Relaxed crystal structures

CdAu2SiS4 (I-42d), relaxed in r2SCANh:
{"group": "I-42d", "cell": {"a": 11.629, "c": 6.45}, "sites": [["Si", "4a", 0, 0, 0], ["Cd", "4b", 0, 0, 0.5], ["Au", "8d", 0.1396, 0.25, 0.125], ["S", "16e", 0.1365, 0.0566, 0.2007]]}

K2CdSiTe4 (I-42m), relaxed in r2SCANh:
{"group": "I-42m", "cell": {"a": 8.627, "c": 7.226}, "sites": [["Si", "2a", 0, 0, 0], ["Cd", "2b", 0, 0, 0.5], ["K", "4c", 0, 0.5, 0], ["Te", "8i", 0.1641, 0.1641, 0.2159]]}

K2CdTiSe4 (I-42m), relaxed in r2SCANh:
{"group": "I-42m", "cell": {"a": 8.161, "c": 6.666}, "sites": [["Ti", "2a", 0, 0, 0], ["Cd", "2b", 0, 0, 0.5], ["K", "4c", 0, 0.5, 0], ["Se", "8i", 0.1661, 0.1661, 0.2191]]}

NaCdBSe3 (P-1), relaxed in r2SCANh:
{"group": "P-1", "cell": {"a": 6.672, "b": 6.547, "c": 8.445, "alpha": 91.19, "beta": 109.04, "gamma": 119.14}, "sites": [["Na", "2i", 0.8144, 0.1931, 0.494], ["Cd", "2i", 0.2954, 0.0433, 0.1376], ["B", "2i", 0.665, 0.7337, 0.2308], ["Se", "2i", 0.9301, 0.0464, 0.2147], ["Se", "2i", 0.3783, 0.7107, 0.2599], ["Se", "2i", 0.7142, 0.4664, 0.2254]]}

K2CdGeSe4 (I-42m), relaxed in r2SCANh:
{"group": "I-42m", "cell": {"a": 8.057, "c": 6.836}, "sites": [["Ge", "2a", 0, 0, 0], ["Cd", "2b", 0, 0, 0.5], ["K", "4c", 0, 0.5, 0], ["Se", "8i", 0.1634, 0.1634, 0.216]]}

K2CdSiTe2Se2 (Fmm2), relaxed in r2SCANh:
{"group": "Fmm2", "cell": {"a": 11.821, "b": 11.851, "c": 7.029}, "sites": [["Si", "4a", 0, 0, 0], ["Cd", "4a", 0, 0, 0.524], ["K", "8b", 0.25, 0.25, -0.0003], ["Te", "8d", 0.1664, 0, 0.2297], ["Se", "8c", 0, 0.1551, 0.8062]]}

Rb2CdSiTe2Se2 (Fmm2), relaxed in r2SCANh:
{"group": "Fmm2", "cell": {"a": 12.023, "b": 12.359, "c": 7.075}, "sites": [["Si", "4a", 0, 0, 0], ["Cd", "4a", 0, 0, 0.5232], ["Rb", "8b", 0.25, 0.25, 0.0043], ["Te", "8d", 0.1632, 0, 0.2296], ["Se", "8c", 0, 0.1481, 0.8052]]}

K2CdGeSe2S2 (Fmm2), relaxed in r2SCANh:
{"group": "Fmm2", "cell": {"a": 11.112, "b": 11.246, "c": 6.722}, "sites": [["Ge", "4a", 0, 0, 0], ["Cd", "4a", 0, 0, 0.5128], ["K", "8b", 0.25, 0.25, -0.0003], ["Se", "8d", 0.166, 0, 0.2231], ["S", "8c", 0, 0.1564, 0.7955]]}

K2CdGeTeSeS2 (Cm), relaxed in r2SCANh:
{"group": "Cm", "cell": {"a": 6.856, "b": 11.576, "c": 6.581, "beta": 120.46}, "sites": [["Ge", "2a", 0, 0, 0], ["Cd", "2a", 0.5192, 0, -0.009], ["Te", "2a", 0.4097, 0, 0.354], ["Se", "2a", 0.0698, 0, 0.679], ["S", "4b", 0.8027, 0.1528, 0.0026], ["K", "4b", 0.261, 0.2556, 0.51]]}

K2CdSnTeSeS2 (Cm), relaxed in r2SCANh:
{"group": "Cm", "cell": {"a": 7.005, "b": 11.661, "c": 6.674, "beta": 120.84}, "sites": [["Sn", "2a", 0, 0, 0], ["Cd", "2a", 0.5164, 0, -0.01], ["Te", "2a", 0.4308, 0, 0.3646], ["Se", "2a", 0.077, 0, 0.6647], ["S", "4b", 0.7823, 0.1601, 0.0016], ["K", "4b", 0.2632, 0.2519, 0.5135]]}

K2CdSnTe2Se2 (Fmm2), relaxed in HSE06:
{"group": "Fmm2", "cell": {"a": 11.964, "b": 12.104, "c": 7.248}, "sites": [["Sn", "4a", 0, 0, 0], ["Cd", "4a", 0, 0, 0.521], ["K", "8b", 0.25, 0.25, 0.005], ["Te", "8d", 0.1752, 0, 0.2484], ["Se", "8c", 0, 0.1634, 0.7785]]}

K2CdSnTeSeS2 (Cm), relaxed in HSE06:
{"group": "Cm", "cell": {"a": 7.028, "b": 11.776, "c": 6.717, "beta": 120.81}, "sites": [["Sn", "2a", 0, 0, 0], ["Cd", "2a", 0.5169, 0, -0.0093], ["Te", "2a", 0.4293, 0, 0.3627], ["Se", "2a", 0.078, 0, 0.6676], ["S", "4b", 0.7817, 0.158, 0.0002], ["K", "4b", 0.264, 0.252, 0.5138]]}

K2CdSiTe2Se2 (Fmm2), relaxed in HSE06:
{"group": "Fmm2", "cell": {"a": 11.878, "b": 11.955, "c": 7.056}, "sites": [["Si", "4a", 0, 0, 0], ["Cd", "4a", 0, 0, 0.5239], ["K", "8b", 0.25, 0.25, -0.0016], ["Te", "8d", 0.1654, 0, 0.2289], ["Se", "8c", 0, 0.1535, 0.8059]]}

K2CdSnTeSeS2 (Cc), relaxed in r2SCANh:
{"group": "Cc", "cell": {"a": 11.559, "b": 11.541, "c": 15.494, "beta": 97.71}, "sites": [["K", "4a", 0.463, 0.1582, 0.108], ["K", "4a", 0.4817, 0.1592, 0.3978], ["K", "4a", 0.1969, 0.0998, 0.6142], ["K", "4a", 0.7364, 0.0888, 0.8913], ["Cd", "4a", 0.112, 0.0457, 0.3496], ["Cd", "4a", 0.821, 0.0526, 0.162], ["Sn", "4a", 0.0577, 0.3077, 0.1451], ["Sn", "4a", 0.8697, 0.3014, 0.3597], ["Te", "4a", -0.0344, 0.8957, 0.2535], ["Te", "4a", 0.2243, 0.1669, 0.2232], ["Se", "4a", -0.0353, 0.4354, 0.2545], ["Se", "4a", 0.7165, 0.1733, 0.2813], ["S", "4a", 0.14, 0.4571, 0.0631], ["S", "4a", 0.7918, 0.4487, 0.4451], ["S", "4a", 0.0326, 0.2069, 0.4441], ["S", "4a", 0.8939, 0.2126, 0.0616]]}

K2CdSnTeSeS2 (P1), relaxed in r2SCANh:
{"group": "P1", "cell": {"a": 6.973, "b": 6.792, "c": 6.664, "alpha": 75.07, "beta": 120.24, "gamma": 120.96}, "sites": [["Sn", "1a", 0, 0, 0], ["Cd", "1a", 0.4971, -0.0053, -0.0207], ["Te", "1a", 0.4258, 0.001, 0.3659], ["S", "1a", 0.0759, -0.0012, 0.6826], ["Se", "1a", 0.9435, 0.3403, 0.0019], ["S", "1a", 0.6167, 0.6824, -0.0024], ["K", "1a", 0.5319, 0.5192, 0.5133], ["K", "1a", 0.0137, 0.4861, 0.5089]]}

K2CdSnTeSeS2 (P1), relaxed in r2SCANh:
{"group": "P1", "cell": {"a": 6.793, "b": 6.784, "c": 10.674, "alpha": 82.94, "beta": 82.74, "gamma": 73.8}, "sites": [["K", "1a", 0, 0, 0], ["K", "1a", 0.235, 0.243, 0.7148], ["K", "1a", 0.4782, 0.4866, 0.4605], ["K", "1a", 0.7186, 0.775, 0.2435], ["Cd", "1a", 0.2259, 0.2587, 0.2312], ["Cd", "1a", 0.7481, 0.7568, 0.7155], ["Sn", "1a", 0.4858, 0.4919, 0.9892], ["Sn", "1a", 0.9895, 0.004, 0.4709], ["Te", "1a", 0.3414, 0.7051, 0.7674], ["Te", "1a", 0.8794, 0.536, 0.95], ["Se", "1a", 0.4603, 0.1225, 0.018], ["Se", "1a", 0.7826, 0.1482, 0.6694], ["S", "1a", 0.2918, 0.6208, 0.1824], ["S", "1a", 0.3388, 0.0348, 0.4409], ["S", "1a", 0.8613, 0.2, 0.2794], ["S", "1a", 0.9587, 0.6545, 0.5006]]}
